Relaxed surfaces of BaMg3Ga (I4mm)

Miller indices refer to the conventional cell with roughly a = 4.8 Å, c = 12.4 Å. A slab's termination, or an adsorbate's site, needn't be the most stable one. Unless it was free, the lattice is the bulk crystal's, which may come from another functional.

A (001) slab (2 Ba, 2 Ga and 6 Mg atoms), relaxed in r2SCAN with the first 5 atoms held:
10
Lattice="4.8536 0 0 0 4.8536 0 0 0 26.6407" pbc="T T F"
Mg 0 0 6.648
Mg 2.427 0 8.598
Mg 0 2.427 8.598
Ga 2.427 2.427 9.996
Ba 0 0 11.396
Mg 2.427 2.427 12.752
Mg 2.427 0 14.653
Mg 0 2.427 14.653
Ga 0 0 16.163
Ba 2.427 2.427 17.348

A (001) slab with H added as an adsorbate (4 Ba, 4 Ga, 1 H and 12 Mg atoms), relaxed in r2SCAN with the first 10 atoms held:
21
Lattice="4.8536 4.8536 0 -4.8536 4.8536 0 0 0 26.6407" pbc="T T F"
Mg 0 0 6.648
Mg 0 4.854 6.648
Mg 0 2.427 8.598
Mg -2.427 4.854 8.598
Mg 2.427 4.854 8.598
Mg 0 7.28 8.598
Ga -2.427 2.427 9.996
Ga 2.427 2.427 9.996
Ba 0 0 11.396
Ba 0 4.854 11.396
Mg -2.409 2.43 12.772
Mg 2.409 2.43 12.772
Mg 0 7.218 14.608
Mg -2.373 4.881 14.685
Mg 2.373 4.881 14.685
Mg 0 2.488 14.75
Ga 0 9.68 16.068
Ga 0 4.879 16.291
Ba -2.303 7.402 17.379
Ba 2.303 7.402 17.379
H 0 9.102 17.703

A (001) slab with H added as an adsorbate (4 Ba, 4 Ga, 1 H and 12 Mg atoms), relaxed in r2SCAN with the first 10 atoms held:
21
Lattice="4.8536 4.8536 0 -4.8536 4.8536 0 0 0 26.6407" pbc="T T F"
Mg 0 0 6.648
Mg 0 4.854 6.648
Mg 0 2.427 8.598
Mg -2.427 4.854 8.598
Mg 2.427 4.854 8.598
Mg 0 7.28 8.598
Ga -2.427 2.427 9.996
Ga 2.427 2.427 9.996
Ba 0 0 11.396
Ba 0 4.854 11.396
Mg -2.418 2.435 12.772
Mg 2.417 2.417 12.772
Mg 2.369 4.861 14.646
Mg 0.008 7.223 14.646
Mg 0.01 2.473 14.714
Mg -2.38 4.864 14.714
Ga 4.835 4.835 16.075
Ga 0.008 4.861 16.286
Ba 2.537 2.537 17.378
Ba 2.42 7.273 17.367
H 4.569 4.569 17.757

A (001) slab with H added as an adsorbate (4 Ba, 4 Ga, 1 H and 12 Mg atoms), relaxed in r2SCAN with the first 10 atoms held:
21
Lattice="4.8536 4.8536 0 -4.8536 4.8536 0 0 0 26.6407" pbc="T T F"
Mg 0 0 6.648
Mg 0 4.854 6.648
Mg 0 2.427 8.598
Mg -2.427 4.854 8.598
Mg 2.427 4.854 8.598
Mg 0 7.28 8.598
Ga -2.427 2.427 9.996
Ga 2.427 2.427 9.996
Ba 0 0 11.396
Ba 0 4.854 11.396
Mg -2.427 2.427 12.772
Mg 2.427 2.427 12.772
Mg 0 2.476 14.683
Mg -2.378 4.854 14.683
Mg 2.378 4.854 14.683
Mg 0 7.231 14.683
Ga 0 0 16.083
Ga 0 4.854 16.285
Ba -2.427 2.427 17.371
Ba 2.427 2.427 17.371
H 0 0 17.796

A (001) slab with O added as an adsorbate (4 Ba, 4 Ga, 12 Mg and 1 O atoms), relaxed in r2SCAN with the first 10 atoms held:
21
Lattice="4.8536 4.8536 0 -4.8536 4.8536 0 0 0 26.6407" pbc="T T F"
Ba -2.427 2.427 6.8
Ba 2.427 2.427 6.8
Ga 0 0 7.978
Ga 0 4.854 7.978
Mg 0 2.427 9.492
Mg -2.427 4.854 9.492
Mg 2.427 4.854 9.492
Mg 0 7.28 9.492
Mg -2.427 2.427 11.396
Mg 2.427 2.427 11.396
Ba -4.802 4.854 12.715
Ba -0.052 4.854 12.715
Ga -2.427 2.452 14.136
Ga -2.427 7.255 14.136
Mg 0 2.427 15.438
Mg 2.427 4.854 15.406
Mg 0 7.28 15.438
Mg -2.427 4.854 15.695
O 2.427 4.854 17.379
Mg 0.552 4.854 17.549
Mg 4.302 4.854 17.549

A (001) slab (4 Ba, 4 Ga and 12 Mg atoms), relaxed in r2SCAN with the first 10 atoms held:
20
Lattice="4.8536 4.8536 0 -4.8536 4.8536 0 0 0 26.6407" pbc="T T F"
Ba -2.427 2.427 6.8
Ba 2.427 2.427 6.8
Ga 0 0 7.978
Ga 0 4.854 7.978
Mg 0 2.427 9.492
Mg -2.427 4.854 9.492
Mg 2.427 4.854 9.492
Mg 0 7.28 9.492
Mg -2.427 2.427 11.396
Mg 2.427 2.427 11.396
Ba -4.778 4.854 12.678
Ba -0.075 4.854 12.678
Ga -2.427 2.519 14.161
Ga -2.427 7.188 14.161
Mg 2.427 4.854 15.147
Mg 0 2.427 15.523
Mg 0 7.28 15.523
Mg -2.427 4.854 15.716
Mg 0.772 4.854 17.538
Mg 4.082 4.854 17.538

A (001) slab with H added as an adsorbate (4 Ba, 4 Ga, 1 H and 12 Mg atoms), relaxed in r2SCAN with the first 10 atoms held:
21
Lattice="4.8536 4.8536 0 -4.8536 4.8536 0 0 0 26.6407" pbc="T T F"
Ba -2.427 2.427 6.8
Ba 2.427 2.427 6.8
Ga 0 0 7.978
Ga 0 4.854 7.978
Mg 0 2.427 9.492
Mg -2.427 4.854 9.492
Mg 2.427 4.854 9.492
Mg 0 7.28 9.492
Mg -2.427 2.427 11.396
Mg 2.427 2.427 11.396
Ba 0.046 4.854 12.71
Ba 4.808 4.854 12.71
Ga 2.427 2.462 14.149
Ga 2.427 7.245 14.149
Mg -2.427 4.854 15.324
Mg 0 2.427 15.487
Mg 0 7.28 15.487
Mg 2.427 4.854 15.676
H -2.427 4.854 17.337
Mg -4.476 4.854 17.389
Mg -0.378 4.854 17.389

A (001) slab with H added as an adsorbate (4 Ba, 4 Ga, 1 H and 12 Mg atoms), relaxed in r2SCAN with the first 10 atoms held:
21
Lattice="4.8536 4.8536 0 -4.8536 4.8536 0 0 0 26.6407" pbc="T T F"
Ba -2.427 2.427 6.8
Ba 2.427 2.427 6.8
Ga 0 0 7.978
Ga 0 4.854 7.978
Mg 0 2.427 9.492
Mg -2.427 4.854 9.492
Mg 2.427 4.854 9.492
Mg 0 7.28 9.492
Mg -2.427 2.427 11.396
Mg 2.427 2.427 11.396
Ba -0.009 4.842 12.71
Ba 0.006 9.689 12.683
Ga -2.42 7.279 14.107
Ga -2.407 2.434 14.186
Mg 2.453 4.799 15.448
Mg 0.097 2.358 15.521
Mg -2.445 4.929 15.511
Mg -0.042 7.265 15.532
Mg -2.335 2.411 17.212
Mg 0.036 4.77 17.331
H -0.345 2.783 17.427

A (001) slab with H added as an adsorbate (4 Ba, 4 Ga, 1 H and 12 Mg atoms), relaxed in r2SCAN with the first 10 atoms held:
21
Lattice="4.8536 4.8536 0 -4.8536 4.8536 0 0 0 26.6407" pbc="T T F"
Ba -2.427 2.427 6.8
Ba 2.427 2.427 6.8
Ga 0 0 7.978
Ga 0 4.854 7.978
Mg 0 2.427 9.492
Mg -2.427 4.854 9.492
Mg 2.427 4.854 9.492
Mg 0 7.28 9.492
Mg -2.427 2.427 11.396
Mg 2.427 2.427 11.396
Ba -0.013 4.85 12.665
Ba -4.821 4.883 12.8
Ga -2.394 2.461 14.068
Ga -2.418 7.286 14.224
Mg 2.406 4.972 15.501
Mg 0.119 7.256 15.502
Mg -0.111 2.507 15.644
Mg -2.35 4.744 15.649
H -1.141 3.718 16.904
Mg 2.546 2.55 17.261
Mg 0.136 4.992 17.519

A (001) slab (4 Ba, 4 Ga and 12 Mg atoms), relaxed in r2SCAN with the first 10 atoms held:
20
Lattice="4.8536 4.8536 0 -4.8536 4.8536 0 0 0 26.6407" pbc="T T F"
Ba -2.427 2.427 6.8
Ba 2.427 2.427 6.8
Ga 0 0 7.978
Ga 0 4.854 7.978
Mg 0 2.427 9.492
Mg -2.427 4.854 9.492
Mg 2.427 4.854 9.492
Mg 0 7.28 9.492
Mg -2.427 2.427 11.396
Mg 2.427 2.427 11.396
Ba 0.047 4.854 12.684
Ba 4.806 4.854 12.684
Ga 2.427 2.49 14.162
Ga 2.427 7.217 14.162
Mg -2.427 4.854 15.341
Mg 0 2.427 15.531
Mg 0 7.28 15.531
Mg 2.427 4.854 15.677
Mg -4.483 4.854 17.483
Mg -0.371 4.854 17.483
